Relaxed crystal structures

RuCu7H6 (Fm-3m), relaxed in r2SCAN:
{"group": "Fm-3m", "cell": {"a": 7.636}, "sites": [["Ru", "4a", 0, 0, 0], ["Cu", "4b", 0.5, 0.5, 0.5], ["Cu", "24d", 0, 0.25, 0.25], ["H", "24e", 0.2373, 0, 0]]}

NbCu7 (Fm-3m), relaxed in r2SCAN:
{"group": "Fm-3m", "cell": {"a": 7.396}, "sites": [["Nb", "4a", 0, 0, 0], ["Cu", "4b", 0.5, 0.5, 0.5], ["Cu", "24d", 0, 0.25, 0.25]]}

RuCu7 (Fm-3m), relaxed in r2SCAN:
{"group": "Fm-3m", "cell": {"a": 7.232}, "sites": [["Ru", "4a", 0, 0, 0], ["Cu", "4b", 0.5, 0.5, 0.5], ["Cu", "24d", 0, 0.25, 0.25]]}

TiCu2H3 (P4/nmm), relaxed in r2SCAN:
{"group": "P4/nmm", "origin": 1, "cell": {"a": 3.01, "c": 10.613}, "sites": [["Ti", "2c", 0, 0.5, 0.1092], ["Cu", "2c", 0, 0.5, 0.6956], ["Cu", "2c", 0, 0.5, 0.4427], ["H", "2a", 0, 0, 0], ["H", "4f", 0, 0, 0.2155]]}

Cu3AuBe4 (R3), relaxed in r2SCAN:
{"group": "R3", "cell": {"a": 6.14, "c": 7.801}, "sites": [["Au", "3a", 0, 0, 0.845], ["Cu", "9b", 0.2588, 0.0315, 0.3665], ["Be", "3a", 0, 0, 0.1465], ["Be", "9b", 0.7486, 0.9698, 0.5953]]}

CuBe (R-3m), relaxed in r2SCAN:
{"group": "R-3m", "cell": {"a": 4.329, "c": 10.703}, "sites": [["Cu", "6c", 0, 0, 0.3785], ["Cu", "3a", 0, 0, 0], ["Be", "9d", 0.5, 0, 0.5]]}

CuBe (P63/mmc), relaxed in r2SCAN:
{"group": "P6_3/mmc", "cell": {"a": 4.384, "c": 6.938}, "sites": [["Cu", "4f", "1/3", "2/3", 0.0609], ["Cu", "2a", 0, 0, 0], ["Be", "6h", 0.827, 0.654, 0.25]]}

CuBe (R-3m), relaxed in PBEsol:
{"group": "R-3m", "cell": {"a": 4.315, "c": 10.656}, "sites": [["Cu", "6c", 0, 0, 0.3785], ["Cu", "3a", 0, 0, 0], ["Be", "9d", 0.5, 0, 0.5]]}

Mg3Cu2H (I4/mmm), relaxed in r2SCAN:
{"group": "I4/mmm", "cell": {"a": 3.178, "c": 16.901}, "sites": [["Mg", "2a", 0, 0, 0], ["Mg", "4e", 0, 0, 0.1851], ["Cu", "4e", 0, 0, 0.4], ["H", "2b", 0, 0, 0.5]]}

CuBe (P4/nmm), relaxed in PBEsol:
{"group": "P4/nmm", "origin": 1, "cell": {"a": 2.628, "c": 5.514}, "sites": [["Be", "2c", 0, 0.5, 0.1078], ["Cu", "2c", 0, 0.5, 0.656]]}

CuZn (P213), relaxed in r2SCAN:
{"group": "P2_13", "cell": {"a": 4.678}, "sites": [["Cu", "4a", 0.8522, 0.8522, 0.8522], ["Zn", "4a", 0.1531, 0.1531, 0.1531]]}

CuHg (P213), relaxed in r2SCAN:
{"group": "P2_13", "cell": {"a": 5.117}, "sites": [["Cu", "4a", 0.8528, 0.8528, 0.8528], ["Hg", "4a", 0.1585, 0.1585, 0.1585]]}

CuHg (Cmcm), no spin, relaxed in r2SCAN:
{"group": "Cmcm", "cell": {"a": 3.041, "b": 10.269, "c": 4.242}, "sites": [["Hg", "4c", 0, 0.1558, 0.25], ["Cu", "4c", 0, 0.4301, 0.25]]}
